Relaxed surfaces of Cd6Te4Sb2Zn (C2)

Miller indices refer to the conventional cell with roughly a = 6.5 Å, b = 6.5 Å, c = 39.1 Å, beta = 90.1°. A slab's termination, or an adsorbate's site, needn't be the most stable one. Unless it was free, the lattice is the bulk crystal's, which may come from another functional.

A (001) slab (24 Cd, 8 Sb, 16 Te and 4 Zn atoms), relaxed in r2SCAN+rVV10 with the first 40 atoms held:
52
Lattice="6.5442 0 0 0 6.5492 0 0 0 53.3413" pbc="T T F"
Te 4.996 3.224 12.052
Te 1.724 6.498 12.052
Cd 0.094 1.595 13.671
Cd 3.367 4.869 13.671
Te 1.737 3.224 15.29
Te 5.009 6.498 15.29
Cd 3.375 1.581 16.91
Cd 0.103 4.856 16.91
Te 4.967 3.263 18.529
Te 1.695 6.538 18.529
Cd 0.037 1.649 20.152
Cd 3.309 4.924 20.152
Sb 1.944 3.015 21.767
Sb 5.216 6.289 21.767
Cd 3.597 1.409 23.275
Cd 0.325 4.684 23.275
Zn 6.478 1.797 23.592
Zn 3.206 5.072 23.592
Sb 1.501 0.214 25.013
Sb 4.773 3.489 25.013
Cd 3.321 1.674 26.675
Cd 0.049 4.948 26.675
Te 4.932 0.041 28.293
Te 1.66 3.315 28.293
Cd 6.538 1.707 29.913
Cd 3.266 4.982 29.913
Te 1.632 0.069 31.532
Te 4.905 3.343 31.532
Cd 3.272 1.702 33.152
Cd 0 4.976 33.152
Te 4.912 0.069 34.771
Te 1.64 3.343 34.771
Cd 0.006 1.707 36.391
Cd 3.278 4.982 36.391
Te 1.612 0.041 38.011
Te 4.885 3.315 38.011
Cd 3.224 1.674 39.629
Cd 6.496 4.948 39.629
Sb 5.043 0.214 41.29
Sb 1.771 3.489 41.29
Cd 0.091 1.586 8.687
Te 1.953 3.45 8.738
Te 4.772 6.272 8.736
Cd 3.361 1.583 10.407
Cd 0.088 4.859 10.407
Zn 2.804 5.696 42.383
Zn 6.298 2.209 42.474
Cd 3.126 1.987 43.384
Cd 6.203 5.024 43.355
Sb 1.541 0.06 44.686
Sb 5.343 2.777 44.958
Cd 3.5 4.765 45.051

A (110) slab (36 Cd, 12 Sb, 24 Te and 6 Zn atoms), relaxed in r2SCAN+rVV10 with the first 26 atoms held:
78
Lattice="4.6292 0 0 -0.1335 38.9616 0 0 0 26.5904" pbc="T T F"
Sb 1.079 30.82 11.819
Cd 3.517 -0.004 12.048
Te 1.069 37.338 12.037
Te 1.169 4.855 12.065
Cd 3.463 6.473 12.056
Cd 3.08 9.873 12.059
Sb 0.755 11.381 12.099
Cd 3.358 16.238 12.116
Te 1.049 17.858 12.12
Te 1.056 24.334 12.093
Cd 3.398 32.481 12.08
Cd 3.371 22.715 12.151
Cd 3.406 29.08 12.451
Zn 1.087 29.391 14.216
Cd 1.066 35.711 14.344
Te 3.52 1.608 14.368
Cd 1.209 3.227 14.374
Sb 3.716 8.127 14.38
Zn 1.315 9.548 14.375
Cd 1.137 12.988 14.419
Te 3.42 14.611 14.425
Cd 1.058 19.469 14.439
Cd 1.056 25.95 14.382
Te 3.381 34.09 14.38
Te 3.371 21.088 14.455
Sb 3.37 27.563 14.771
Sb 1.436 30.584 7.065
Te 1.142 4.666 7.213
Sb 1.268 11.581 7.217
Te 0.918 24.496 7.249
Te 1.057 37.202 7.194
Te 1.043 18.02 7.295
Cd 3.588 10.22 7.684
Cd 4.036 28.845 7.911
Cd 3.441 5.978 8.034
Cd 3.884 32.065 8.024
Cd 3.371 38.512 8.008
Cd 3.352 16.712 8.112
Cd 3.23 23.201 8.092
Zn 1.34 9.688 9.393
Zn 1.681 29.665 9.573
Cd 1.027 35.836 9.628
Cd 1.178 3.332 9.671
Sb 3.708 8.172 9.716
Cd 1.176 12.883 9.723
Cd 1.029 19.4 9.726
Cd 0.891 25.875 9.679
Te 3.494 1.662 9.786
Te 3.363 34.136 9.763
Te 3.462 14.571 9.853
Te 3.338 21.075 9.859
Sb 3.175 27.456 10.122
Sb 1.065 30.863 16.437
Te 1.149 4.894 16.622
Te 1.066 37.355 16.627
Sb 0.787 11.278 16.671
Te 1.075 17.8 16.702
Cd 3.514 0.065 16.765
Cd 3.452 6.561 16.83
Cd 3.39 16.129 16.827
Te 1.061 24.355 16.764
Cd 3.381 32.54 16.778
Cd 3.375 22.646 16.854
Cd 3.121 9.752 16.961
Cd 3.386 29.11 17.042
Cd 1.196 2.758 18.373
Cd 1.142 13.426 18.393
Cd 1.066 35.207 18.378
Cd 1.065 19.933 18.458
Cd 1.073 26.446 18.59
Zn 0.984 9.039 18.663
Zn 1.069 29.219 18.663
Te 3.509 1.451 19.189
Te 3.436 14.728 19.242
Te 3.38 33.908 19.207
Sb 3.333 7.952 19.289
Te 3.379 21.24 19.27
Sb 3.381 27.998 19.669

A (110) slab (36 Cd, 12 Sb, 24 Te and 6 Zn atoms), relaxed in r2SCAN+rVV10 with the first 26 atoms held:
78
Lattice="4.6292 0 0 -0.1335 38.9616 0 0 0 26.5904" pbc="T T F"
Sb 1.079 30.82 11.819
Cd 3.517 -0.004 12.048
Te 1.069 37.338 12.037
Te 1.169 4.855 12.065
Cd 3.463 6.473 12.056
Cd 3.08 9.873 12.059
Sb 0.755 11.381 12.099
Cd 3.358 16.238 12.116
Te 1.049 17.858 12.12
Te 1.056 24.334 12.093
Cd 3.398 32.481 12.08
Cd 3.371 22.715 12.151
Cd 3.406 29.08 12.451
Zn 1.087 29.391 14.216
Cd 1.066 35.711 14.344
Te 3.52 1.608 14.368
Cd 1.209 3.227 14.374
Sb 3.716 8.127 14.38
Zn 1.315 9.548 14.375
Cd 1.137 12.988 14.419
Te 3.42 14.611 14.425
Cd 1.058 19.469 14.439
Cd 1.056 25.95 14.382
Te 3.381 34.09 14.38
Te 3.371 21.088 14.455
Sb 3.37 27.563 14.771
Sb 1.405 30.588 7.062
Te 1.14 4.647 7.203
Sb 1.254 11.583 7.199
Te 1.061 37.208 7.19
Te 1.042 18.009 7.3
Te 0.931 24.497 7.253
Cd 3.574 10.239 7.663
Cd 3.925 28.914 7.893
Cd 3.44 5.96 8.026
Cd 3.827 32.071 8.023
Cd 3.376 38.517 8.007
Cd 3.351 16.701 8.121
Cd 3.244 23.201 8.097
Zn 1.32 9.616 9.301
Zn 1.603 29.617 9.575
Cd 1.045 35.844 9.625
Cd 1.18 3.333 9.67
Sb 3.679 8.159 9.704
Cd 1.178 12.862 9.716
Cd 1.031 19.397 9.724
Cd 0.925 25.882 9.678
Te 3.496 1.662 9.789
Te 3.379 34.148 9.771
Te 3.463 14.561 9.86
Te 3.341 21.073 9.861
Sb 3.21 27.464 10.124
Sb 1.064 30.866 16.431
Te 1.139 4.891 16.623
Te 1.064 37.356 16.626
Sb 0.904 11.284 16.698
Te 1.079 17.803 16.703
Cd 3.511 0.068 16.765
Cd 3.439 6.562 16.814
Cd 3.394 16.131 16.821
Te 1.062 24.345 16.759
Cd 3.38 32.549 16.781
Cd 3.377 22.633 16.856
Cd 3.228 9.77 17.02
Cd 3.385 29.112 17.04
Cd 1.194 2.757 18.374
Cd 1.146 13.451 18.414
Cd 1.064 35.214 18.381
Cd 1.069 19.93 18.463
Cd 1.07 26.436 18.58
Zn 1.008 9.017 18.67
Zn 1.07 29.222 18.656
Te 3.506 1.45 19.192
Te 3.378 33.914 19.211
Sb 3.344 7.92 19.3
Te 3.446 14.754 19.253
Te 3.384 21.238 19.278
Sb 3.38 28.002 19.682

A (111) slab (36 Cd, 12 Sb, 24 Te and 6 Zn atoms), relaxed in r2SCAN+rVV10 with the first 28 atoms held:
78
Lattice="4.6292 0 0 -0.13 39.2514 0 0 0 27.8055" pbc="T T F"
Te 1.06 24.59 11.426
Sb 3.72 8.226 11.785
Zn 1.318 9.637 11.948
Sb 1.083 31.063 11.918
Cd 3.409 29.26 12.34
Cd 1.14 13.048 12.396
Cd 3.401 32.681 12.373
Te 3.423 14.659 12.595
Te 1.072 37.51 12.903
Cd 3.387 39.116 13.105
Cd 1.061 19.482 13.181
Te 3.375 21.087 13.388
Te 1.169 4.688 13.695
Cd 3.463 6.296 13.877
Cd 1.059 25.925 13.889
Zn 1.091 29.361 14.13
Cd 3.08 9.672 14.281
Sb 0.755 11.165 14.498
Sb 3.373 27.481 14.465
Te 3.385 34.008 14.846
Cd 1.07 35.622 15.002
Cd 3.358 15.986 15.089
Te 1.049 17.593 15.283
Te 3.52 1.192 15.599
Cd 1.209 2.799 15.796
Cd 3.371 22.414 15.887
Te 1.056 24.028 16.021
Sb 3.716 7.664 16.38
Sb 3.399 8.56 6.928
Sb 1.325 31.621 7.039
Cd 3.72 29.948 7.492
Zn 1.081 9.606 7.635
Te 3.48 15.397 7.825
Te 1.073 38.029 8.083
Cd 3.698 32.933 8.224
Cd 1.172 14.012 8.506
Te 3.386 21.836 8.606
Te 1.144 5.181 8.892
Cd 3.388 39.232 9.073
Cd 3.449 6.759 9.207
Cd 1.071 20.438 9.241
Cd 3.387 10.106 9.347
Zn 1.455 30.457 9.433
Sb 3.265 28.238 9.623
Cd 0.96 26.795 9.81
Sb 1.076 11.618 9.908
Te 3.397 34.67 10.33
Cd 1.071 36.361 10.304
Cd 3.415 16.471 10.407
Te 1.097 18.109 10.727
Te 3.498 1.835 11.112
Cd 1.182 3.54 11.066
Cd 3.383 22.902 11.2
Sb 1.067 30.481 16.492
Zn 1.297 9.117 16.947
Cd 3.387 28.704 16.958
Cd 3.384 32.113 16.999
Cd 1.091 12.365 17.055
Te 3.388 14.057 17.13
Te 1.065 36.94 17.475
Cd 3.379 38.564 17.726
Cd 3.35 5.415 17.829
Cd 1.046 18.823 17.853
Te 3.362 20.49 17.926
Te 1.071 3.969 18.447
Zn 1.07 28.277 18.383
Cd 1.07 25.379 18.542
Cd 3.468 9.48 18.69
Cd 1.065 34.571 18.931
Cd 3.342 15.967 19.122
Sb 1.144 10.708 19.337
Sb 3.38 27.21 19.413
Te 3.379 33.196 19.584
Cd 1.191 1.536 19.794
Cd 3.369 22.475 19.86
Te 1.03 17.16 20.097
Te 3.501 0.191 20.416
Te 1.054 23.684 20.785
